Relaxed structures from a DFT study of the aqueous equilibrium [Ba(HO2)(H2O)8]⁺ ⇌ [Ba(HO2)(OH)(H2O)5] + 2 H2O + H⁺; ligand, in any protonation state: peroxide

They can include metastable forms and fragments. Learned potentials proposed many of the starting structures.

A dissolved species (1 Ba, 12 H and 8 O atoms, singlet), relaxed in B3LYP-D4 in a continuum of water:
21
pbc="F F F"
Ba 0.105 -0.009 -0.44
O -1.84 -1.819 -0.858
O -1.515 -3.215 -0.504
O 1.605 -0.007 -2.489
O 2.207 0.715 1.436
O 0.869 -2.56 0.551
O -0.946 0.28 2.217
O -2.124 1.391 -1.45
O 0.457 2.735 0.479
H -1.45 -3.655 -1.368
H 2.173 -0.021 -3.271
H 3.152 0.682 1.223
H 1.956 1.653 1.346
H 1.623 -3.052 0.194
H 0.062 -3.005 0.183
H -0.288 0.314 2.929
H -1.642 -0.305 2.554
H -2.809 0.967 -1.99
H -2.131 2.322 -1.722
H -0.191 3.13 1.084
H 0.728 3.461 -0.105

A dissolved species with 12 outer waters (1 Ba, 40 H and 22 O atoms, singlet), relaxed in B3LYP-D4 in a continuum of water:
63
pbc="F F F"
Ba -0.646 -0.773 -0.506
O 0.798 0.915 -2.267
O 0.431 1.788 -1.149
O -0.864 1.103 1.784
O -2.977 -2.44 0.169
O -3.252 0.652 -0.19
O -2.03 -1.133 -2.965
O 0.129 -3.436 -1.202
O 2.285 -0.699 -0.687
O -2.803 -0.607 2.117
O -0.505 -2.093 2.004
H -1.806 -0.324 -3.491
H -1.647 0.541 2.087
H -3.409 -0.575 2.87
H -2.967 1.588 -0.152
H 2 -0.197 -1.49
H -0.187 -4.119 -0.591
H -3.089 -1.849 0.966
H 0.235 -1.796 2.586
H 1.279 1.906 -0.641
H -0.306 -3.632 -2.074
H 2.632 -1.568 -0.994
H -2.992 -1.08 -2.757
H -1.322 -1.624 2.31
H -1.241 1.905 1.374
H -3.686 -2.179 -0.445
H -3.254 0.303 0.749
O -1.123 1.192 -4.05
H -0.357 1.146 -3.397
H -0.716 1.159 -4.928
O 1.713 -1.279 3.428
H 1.596 -1.193 4.401
H 1.787 -0.344 3.126
O 2.022 1.901 5.384
H 1.881 1.825 4.408
H 1.413 2.596 5.677
O -4.54 -0.983 -1.874
H -5.39 -0.707 -2.245
H -4.233 -0.244 -1.291
O -1.06 -3.58 -3.622
H -1.79 -4.211 -3.715
H -1.491 -2.698 -3.486
O 2.857 -3.264 -1.514
H 3.315 -3.814 -0.861
H 1.896 -3.456 -1.388
O 1.63 1.414 2.735
H 0.689 1.343 2.432
H 2.137 1.683 1.938
O 2.653 2.269 -3.553
H 1.922 1.761 -3.078
H 2.198 2.969 -4.045
O 2.779 1.834 0.259
H 3.404 2.343 -0.317
H 2.904 0.89 0.022
O -1.81 3.045 -0.114
H -1.925 3.995 -0.255
H -1.041 2.775 -0.661
O 4.306 3.157 -1.583
H 3.716 2.907 -2.342
H 4.239 4.121 -1.514
O 1.46 -0.678 6.162
H 1.609 0.282 5.971
H 0.544 -0.732 6.474

A dissolved species with 12 outer waters (1 Ba, 34 H and 19 O atoms, singlet), relaxed in B3LYP-D4 in a continuum of water:
54
pbc="F F F"
Ba 0.316 0.077 -0.053
O 2.336 0.046 1.748
O 1.638 -1.213 2.049
O 2.393 -1 -1.761
O 1.027 2.343 -1.592
O -1.32 0.86 1.985
O -2.246 0.788 -1.196
O -0.668 -2.414 -0.47
H 2.23 -1.914 1.67
H 3.165 -0.953 -1.143
H 2.155 -1.956 -1.809
H 0.229 2.598 -2.112
H 1.706 2.082 -2.252
H -2.286 0.937 1.819
H -1.167 0.896 2.958
H -2.541 -0.089 -1.54
H -2.868 0.982 -0.454
H -0.92 -2.871 0.346
O -3.887 0.953 1.013
H -4.292 0.068 0.842
H -4.626 1.594 1.128
O -2.847 -1.834 -1.658
H -2.967 -2.364 -2.459
H -1.961 -2.141 -1.213
O -5.882 2.851 1.35
H -6.528 2.618 2.036
H -6.417 2.987 0.551
O 3.213 -3.124 0.83
H 3.844 -2.475 0.466
H 2.636 -3.363 0.066
O 1.486 -3.526 -1.293
H 1.311 -4.318 -1.822
H 0.574 -3.152 -0.984
O 2.005 1.425 3.912
H 2.671 1.131 4.551
H 2.169 0.873 3.071
O 4.352 -0.578 0.12
H 4.696 0.237 -0.311
H 3.649 -0.278 0.771
O -1.429 2.846 -2.774
H -1.823 2.086 -2.277
H -1.501 2.603 -3.71
O -0.568 0.99 4.627
H -0.624 0.124 5.058
H 0.399 1.119 4.43
O 5.132 1.668 -1.362
H 4.95 2.503 -0.906
H 4.427 1.594 -2.048
O 3.052 1.222 -3.146
H 2.8 0.311 -2.858
H 3.155 1.189 -4.109
O -4.685 -1.596 0.349
H -5.582 -1.695 -0.004
H -4.084 -1.745 -0.425
